Relaxed surfaces of Sr4SnN4 (P21/c)

Miller indices refer to the conventional cell with roughly a = 10.0 Å, b = 6.5 Å, c = 12.0 Å, beta = 116.3°. A slab's termination, or an adsorbate's site, needn't be the most stable one. Unless it was free, the lattice is the bulk crystal's, which may come from another functional.

A (001) slab (16 N, 4 Sn and 16 Sr atoms), relaxed in r2SCAN:
36
Lattice="6.5152 0 0 0 10.0182 0 0 0 26.6234" pbc="T T F"
Sr 4.216 7.392 7.919
N 2.682 5.498 8.597
Sr 3.56 1.868 8.952
Sr 0.59 4.096 9.292
N 5.758 6.367 9.535
N 3.377 9.245 9.485
Sr 1.507 7.335 9.957
Sn 4.091 5.193 10.084
N 1.719 2.015 10.477
N 4.878 3.334 10.544
Sn 2.395 0.132 11.21
Sr 4.963 8.204 11.218
Sr 6.043 1.563 11.795
N 3.285 6.019 11.887
N 0.762 9.049 11.889
Sr 2.726 3.364 12.36
N 3.854 0.004 12.755
Sr 5.485 5.041 13.15
Sr 2.227 7.669 13.474
N 0.596 2.688 13.868
Sr 5.984 9.346 14.264
N 4.02 3.661 14.734
N 0.027 6.691 14.737
Sr 2.785 1.128 14.828
Sn 5.652 2.56 15.414
Sr 1.706 4.506 15.406
N 4.977 0.677 16.147
N 1.62 9.376 16.08
Sn 0.833 7.517 16.54
Sr 4.765 5.375 16.666
N 0.12 3.465 17.139
N 2.5 6.343 17.089
Sr 3.847 8.614 17.331
Sr 0.303 0.824 17.671
N 5.939 7.212 18.027
Sr 0.959 5.318 18.704

A (100) slab (32 N, 8 Sn and 32 Sr atoms), relaxed in r2SCAN:
72
Lattice="6.5152 0 0 0 12.048 0 0 0 31.9401" pbc="T T F"
Sr 5.015 3.7 7.723
Sr 4.758 9.724 7.723
N 3.448 5.57 8.129
N 6.325 11.594 8.129
Sr 1.9 1.12 8.359
Sr 1.358 7.144 8.359
N 0.604 3.184 8.904
N 2.653 9.208 8.904
Sn 2.356 4.256 9.366
Sn 0.902 10.28 9.366
N 3.765 2.694 9.689
N 6.008 8.718 9.689
Sr 5.747 1.08 10.058
Sr 4.026 7.104 10.058
N 1.683 5.757 10.718
N 1.575 11.781 10.718
Sr 6.065 4.322 11.088
Sr 3.708 10.346 11.088
Sr 2.67 1.682 11.817
Sr 0.588 7.706 11.817
N 4.814 0.191 12.308
N 4.959 6.215 12.308
N 0.608 3.069 13.007
Sr 2.689 4.903 12.982
N 2.65 9.093 13.007
Sr 0.569 10.927 12.982
Sn 5.574 1.715 13.524
Sn 4.198 7.739 13.524
N 3.956 2.876 14.175
N 5.817 8.9 14.175
Sr 5.518 4.861 14.667
Sr 4.255 10.885 14.667
N 6.385 0.51 15.125
N 3.388 6.534 15.125
Sr 1.676 2.408 15.265
Sr 1.582 8.432 15.265
Sr 4.839 2.069 16.675
Sr 4.934 8.093 16.675
N 0.13 3.966 16.815
N 3.128 9.99 16.815
Sr 2.26 5.64 17.274
Sr 0.997 11.664 17.274
N 2.559 1.6 17.765
N 0.698 7.624 17.765
Sn 0.941 2.762 18.416
Sn 2.317 8.786 18.416
N 5.907 1.408 18.933
N 3.866 7.432 18.933
Sr 5.946 5.597 18.959
Sr 3.827 11.621 18.959
N 1.701 4.285 19.632
N 1.556 10.309 19.632
Sr 3.845 2.795 20.123
Sr 5.927 8.819 20.123
Sr 0.451 0.154 20.852
Sr 2.807 6.178 20.852
N 4.941 4.743 21.222
N 4.832 10.767 21.222
Sr 0.768 3.397 21.882
Sr 2.489 9.421 21.882
N 2.75 1.782 22.251
N 0.507 7.806 22.251
Sn 4.159 0.221 22.574
Sn 5.614 6.245 22.574
N 5.911 1.292 23.036
N 3.862 7.316 23.036
Sr 4.615 3.356 23.581
Sr 5.158 9.38 23.581
N 0.19 4.931 23.811
N 3.067 10.955 23.811
Sr 1.5 0.777 24.217
Sr 1.757 6.801 24.217

A (11-2) slab (48 N, 12 Sn and 48 Sr atoms), relaxed in r2SCAN:
108
Lattice="11.9504 0 0 0.3331 13.4158 0 0 0 29.0386" pbc="T T F"
Sr 0.816 8.551 7.915
N 2.502 6.894 8.291
Sr 8.045 3.81 8.47
Sr 5.309 7.286 8.485
Sr 8.468 8.963 8.747
N 5.989 9.664 8.839
Sr 6.613 12.012 8.855
Sr 0.578 5.384 9.009
N 10.911 7.47 8.997
Sr 3.39 10.954 9.02
N 7.653 6.295 9.125
N 7.504 1.386 9.253
Sn 9.035 0.096 9.444
N 9.068 11.485 9.453
N 1.749 12.796 9.479
Sr 0.442 1.621 9.637
N 10.301 4.108 9.593
Sn 9.587 6.092 9.908
N 1.726 9.449 10.212
Sn 2.663 7.535 10.265
Sr 11.815 11.449 10.269
N 4.841 12.349 10.722
N 10.418 0.493 10.889
Sr 5.525 1.509 10.9
N 2.734 2.087 10.972
N 4.572 7.134 10.976
Sn 2.986 13.358 11.038
Sr 3.552 4.497 11.259
Sr 11.656 8.119 11.326
Sr 5.463 9.604 11.311
Sr 8.995 2.758 11.393
N 1.475 6.196 11.46
Sr 6.789 6.167 11.608
N 6.572 3.693 11.759
N 9.583 6.425 12.003
Sr 9.052 11.763 12.187
Sr 11.56 4.901 12.612
N 11.031 10.239 12.551
Sr 1.966 10.448 12.878
N 2.411 12.919 13.045
Sr 11.422 0.699 13.215
N 7.234 10.441 13.283
Sr 5.109 12.238 13.292
Sr 3.405 7.03 13.393
Sr 9.005 8.532 13.415
Sr 2.835 1.913 13.538
N 9.969 2.846 13.633
Sn 5.743 3.341 13.635
N 4.135 9.514 13.701
N 5.432 1.224 13.751
N 3.941 4.411 13.819
Sr 8.67 5.125 14.256
N 6.99 7.215 14.398
Sn 6.031 9.118 14.47
Sn 11.099 10.802 14.569
N 10.14 12.705 14.641
Sr 8.127 1.38 14.783
N 0.905 2.094 15.219
N 11.365 5.281 15.288
N 1.045 10.406 15.337
Sn 11.054 3.163 15.403
N 6.828 3.658 15.405
Sr 2.012 4.592 15.501
Sr 8.125 11.388 15.624
Sr 1.774 12.89 15.646
Sr 12.021 7.682 15.747
Sr 5.374 5.806 15.823
N 9.896 9.479 15.756
N 2.769 7.001 15.994
Sr 3.214 9.472 16.16
Sr 5.237 1.604 16.427
N 6.099 9.682 16.487
Sr 8.078 8.157 16.851
N 7.214 0.08 17.035
N 10.225 2.811 17.28
Sr 10.008 0.337 17.431
N 3.371 0.308 17.578
Sr 7.802 3.746 17.645
Sr 11.667 10.316 17.728
Sr 5.474 11.801 17.713
Sr 1.294 2.008 17.779
Sn 2.193 6.562 18.001
N 2.112 4.417 18.067
Sr 11.272 4.995 18.138
N 6.379 6.012 18.15
N 0.607 12.786 18.062
N 0.339 7.571 18.316
Sr 5.315 8.472 18.769
N 3.454 10.471 18.827
Sn 2.517 12.385 18.774
Sn 7.21 0.412 19.13
N 6.496 2.396 19.446
Sr 4.405 4.884 19.401
Sn 7.762 6.409 19.594
N 3.431 7.125 19.56
N 8.062 8.435 19.586
N 9.293 5.118 19.786
N 9.143 0.209 19.913
Sr 4.268 1.12 20.03
Sr 1.789 8.966 20.019
N 6.219 12.45 20.042
Sr 10.517 7.908 20.184
N 11.141 10.256 20.199
Sr 8.662 10.957 20.291
Sr 8.751 2.695 20.568
Sr 11.821 12.634 20.553
N 2.678 13.026 20.748
Sr 4.364 11.369 21.124

A (10-1) slab (32 N, 8 Sn and 32 Sr atoms), relaxed in r2SCAN:
72
Lattice="6.5152 0 0 0 11.7323 0 0 0 33.1763" pbc="T T F"
Sn 5.629 3.504 7.997
N 6.296 1.581 8.093
Sr 6.227 7.086 8.184
Sr 0.754 10.996 8.63
N 0.531 4.83 8.732
N 1.523 8.499 8.979
Sr 1.792 2.613 9.229
N 4.02 3.786 9.202
Sr 2.726 5.976 9.554
Sr 3.654 9.561 9.723
Sr 4.769 1.333 10.114
N 2.48 0.197 10.297
N 4.864 7.392 10.279
Sr 5.597 4.715 10.984
N 5.878 10.915 10.966
Sr 0.479 8.633 11.244
Sn 0.907 0.472 11.665
N 0.107 2.452 11.659
Sn 4.144 7.376 12.267
N 3.358 5.404 12.44
Sr 3.795 10.954 12.753
N 2.659 8.706 12.957
Sr 2.243 3.21 13.103
N 1.664 0.436 13.621
N 5.802 7.588 13.557
Sr 1.591 6.541 13.996
Sr 5.978 1.845 14.246
Sr 0.606 9.905 14.331
Sr 4.952 5.211 14.596
N 4.927 11.272 14.935
N 0.74 4.151 14.982
Sr 4.328 8.54 15.434
N 3.898 3.046 15.586
Sr 2.775 0.78 15.822
N 3.19 6.351 16.181
Sn 2.381 4.345 16.277
Sn 5.638 11.275 16.9
N 6.448 9.269 16.995
Sr 6.033 3.108 17.355
N 0.641 0.841 17.59
Sr 1.07 7.08 17.742
N 1.669 4.348 18.241
N 3.998 11.468 18.194
Sr 1.694 10.409 18.58
Sr 3.864 5.715 18.845
Sr 2.721 2.042 18.93
Sr 4.849 9.079 19.18
N 4.922 3.451 19.555
N 2.544 8.032 19.62
Sr 5.5 0.678 20.073
N 5.917 6.914 20.219
Sr 0.538 4.666 20.424
N 0.101 10.216 20.736
Sn 0.886 8.244 20.91
N 3.365 1.436 21.517
Sn 4.164 3.416 21.512
Sr 3.737 6.986 21.932
N 2.621 4.705 22.21
Sr 2.34 10.905 22.192
N 5.738 3.691 22.879
N 1.607 8.228 22.897
Sr 1.512 2.554 23.062
Sr 0.397 6.059 23.453
Sr 5.983 9.644 23.622
Sr 5.05 1.275 23.947
N 0.763 0.102 23.974
N 4.781 7.121 24.198
N 3.789 10.79 24.444
Sr 4.012 4.624 24.546
Sr 2.969 8.534 24.992
N 3.038 2.306 25.083
Sn 2.371 0.384 25.179
